Relaxed structures: Ti5Ru6Zn

In Ti5Ru6Zn, one Ti atom in 10 (site 2 of 3) was replaced by Mn, Nb or Hf. All runs used one cell of 24 atoms, in which the atoms and the lattice relaxed.

Ti5Ru6Zn (C2/m), relaxed in PBEsol:
{"group": "C2/m", "cell": {"a": 7.451, "b": 12.798, "c": 4.29, "beta": 125.1}, "sites": [["Ru", "4i", 0.2422, 0, 0.7422], ["Ru", "8j", 0.2474, 0.1687, 0.2474], ["Ti", "2a", 0, 0, 0], ["Ti", "4g", 0, 0.3414, 0], ["Ti", "4h", 0, 0.1688, 0.5], ["Zn", "2d", 0, 0.5, 0.5]]}

Ti5Ru6Zn (C2/m), relaxed in r2SCAN:
{"group": "C2/m", "cell": {"a": 7.495, "b": 12.876, "c": 4.318, "beta": 125.12}, "sites": [["Ru", "4i", 0.2424, 0, 0.7424], ["Ru", "8j", 0.2475, 0.1687, 0.2475], ["Ti", "2a", 0, 0, 0], ["Ti", "4g", 0, 0.3412, 0], ["Ti", "4h", 0, 0.1687, 0.5], ["Zn", "2d", 0, 0.5, 0.5]]}

Mn substituting for Ti (site 2 of 3) in Ti5Ru6Zn (C2/m), 1 in 10, spin-polarized, relaxed in PBEsol:
24
Lattice="2.1414 -3.0266 -6.3921 -2.1414 3.0266 -6.3921 4.2869 6.056 0" pbc="T T T"
Ti 2.143 3.028 -10.747
Ru 0 1.492 -10.626
Ru 4.287 4.564 -10.626
Mn 0 0 -8.488
Ru 2.128 1.521 -8.544
Ti 0.002 2.998 -8.536
Ti 4.285 3.058 -8.536
Ru 2.159 4.535 -8.544
Zn 2.154 0.003 -6.389
Ru -0.001 1.517 -6.432
Ru 4.287 1.572 -6.383
Ti 2.143 3.028 -6.379
Ru 0 4.484 -6.383
Ru 4.288 4.539 -6.432
Zn 2.133 6.053 -6.389
Ti 0 0 -4.361
Ru 2.142 1.528 -4.223
Ti -0.009 3.023 -4.219
Ti 4.296 3.033 -4.219
Ru 2.145 4.528 -4.223
Ru -0.013 1.507 -2.153
Ru 4.3 4.549 -2.153
Ti 2.143 3.028 -2.031
Ti 0 0 -0.001

Mn substituting for Ti (site 2 of 3) in Ti5Ru6Zn (C2/m), 1 in 10, spin-polarized, relaxed in r2SCAN:
24
Lattice="2.1555 -3.049 -6.4386 -2.1555 3.049 -6.4386 4.313 6.0996 0" pbc="T T T"
Ti 2.157 3.05 -10.826
Ru 0.002 1.512 -10.712
Ru 4.311 4.588 -10.712
Mn 0 0 -8.551
Ru 2.156 1.538 -8.605
Ti 0.003 3.021 -8.599
Ti 4.31 3.079 -8.599
Ru 2.157 4.561 -8.605
Ru -0.001 1.541 -6.461
Ru 4.314 4.559 -6.461
Zn 2.162 0.004 -6.441
Ru 4.314 1.577 -6.428
Ti 2.157 3.05 -6.424
Ru -0.001 4.523 -6.428
Zn 2.152 6.096 -6.441
Ti 0 0 -4.387
Ru 2.157 1.54 -4.257
Ti -0.01 3.046 -4.252
Ti 4.323 3.053 -4.252
Ru 2.156 4.56 -4.257
Ru 0.001 1.51 -2.169
Ru 4.313 4.59 -2.169
Ti 2.157 3.05 -2.051
Ti 0 0 -0.001

Nb substituting for Ti (site 2 of 3) in Ti5Ru6Zn (C2/m), 1 in 10, relaxed in PBEsol:
24
Lattice="2.1494 -3.0576 -6.418 -2.1494 3.0576 -6.418 4.3037 6.1187 0" pbc="T T T"
Ti 0 0 -12.831
Ti 2.152 3.059 -10.804
Ru 0 1.51 -10.672
Ru 4.304 4.609 -10.672
Ru 2.152 1.557 -8.588
Ti 4.304 3.039 -8.583
Ti -0.001 3.079 -8.583
Ru 2.152 4.562 -8.588
Nb 0 0 -8.455
Zn 2.159 0.005 -6.415
Ru -0.001 1.587 -6.4
Ru 4.304 1.579 -6.422
Ti 2.152 3.059 -6.421
Ru 0 4.54 -6.422
Ru 4.304 4.531 -6.4
Zn 2.145 6.114 -6.415
Ti 0 0 -4.377
Ti 0.02 3.064 -4.265
Ti 4.283 3.054 -4.265
Ru 2.15 1.546 -4.249
Ru 2.154 4.573 -4.249
Ru 0.003 1.506 -2.169
Ru 4.301 4.613 -2.169
Ti 2.152 3.059 -2.037

Nb substituting for Ti (site 2 of 3) in Ti5Ru6Zn (C2/m), 1 in 10, relaxed in r2SCAN:
24
Lattice="2.1631 -3.0746 -6.4582 -2.1631 3.0746 -6.4582 4.3312 6.1527 0" pbc="T T T"
Ti 0 0 -12.912
Ti 2.166 3.076 -10.87
Ru 0 1.518 -10.737
Ru 4.332 4.635 -10.737
Ru 2.165 1.565 -8.643
Ti 0 3.097 -8.636
Ti 4.332 3.055 -8.636
Ru 2.166 4.588 -8.643
Nb 0 0 -8.509
Zn 2.174 0.005 -6.454
Ru 4.331 1.587 -6.462
Ti 2.166 3.076 -6.461
Ru 0.001 4.565 -6.462
Zn 2.157 6.148 -6.454
Ru -0.001 1.594 -6.442
Ru 4.332 4.558 -6.442
Ti 0 0 -4.403
Ru 2.163 1.555 -4.275
Ti 0.021 3.081 -4.293
Ti 4.311 3.071 -4.293
Ru 2.168 4.598 -4.275
Ru 0.002 1.515 -2.183
Ru 4.329 4.638 -2.183
Ti 2.166 3.076 -2.051

Hf substituting for Ti (site 2 of 3) in Ti5Ru6Zn (C2/m), 1 in 10, relaxed in PBEsol:
24
Lattice="2.1508 -3.0679 -6.4292 -2.1508 3.0679 -6.4292 4.3079 6.1403 0" pbc="T T T"
Ti 0 0 -12.855
Ti 2.154 3.07 -10.827
Ru 0.003 1.536 -10.71
Ru 4.304 4.604 -10.71
Ru 2.185 1.576 -8.6
Ti 0.001 3.089 -8.607
Ti 4.307 3.052 -8.607
Ru 2.123 4.564 -8.6
Hf 0 0 -8.463
Zn 2.157 0.007 -6.431
Ru 0.001 1.62 -6.376
Ru 4.306 1.578 -6.43
Ti 2.154 3.07 -6.435
Ru 4.307 4.52 -6.376
Ru 0.002 4.562 -6.43
Zn 2.151 6.133 -6.431
Ti 0 0 -4.385
Ru 2.155 1.554 -4.266
Ti 0.02 3.076 -4.273
Ti 4.288 3.064 -4.273
Ru 2.152 4.587 -4.266
Ru 0.033 1.496 -2.17
Ru 4.275 4.644 -2.17
Ti 2.154 3.07 -2.038

Hf substituting for Ti (site 2 of 3) in Ti5Ru6Zn (C2/m), 1 in 10, relaxed in r2SCAN:
24
Lattice="2.1648 -3.0846 -6.4684 -2.1648 3.0846 -6.4684 4.3355 6.1733 0" pbc="T T T"
Ti 0 0 -12.934
Ti 2.168 3.087 -10.89
Ru 0.003 1.544 -10.775
Ru 4.332 4.629 -10.775
Ru 2.199 1.583 -8.652
Ti 0.001 3.106 -8.659
Ti 4.334 3.067 -8.659
Ru 2.137 4.59 -8.652
Hf 0 0 -8.517
Zn 2.172 0.007 -6.469
Ru 4.333 1.586 -6.469
Ti 2.168 3.087 -6.474
Ru 0.002 4.588 -6.469
Zn 2.164 6.166 -6.469
Ru 0.001 1.627 -6.417
Ru 4.334 4.547 -6.417
Ti 0 0 -4.411
Ru 2.169 1.562 -4.291
Ti 0.019 3.092 -4.3
Ti 4.316 3.081 -4.3
Ru 2.166 4.611 -4.291
Ru 0.033 1.505 -2.183
Ru 4.303 4.668 -2.183
Ti 2.168 3.087 -2.052
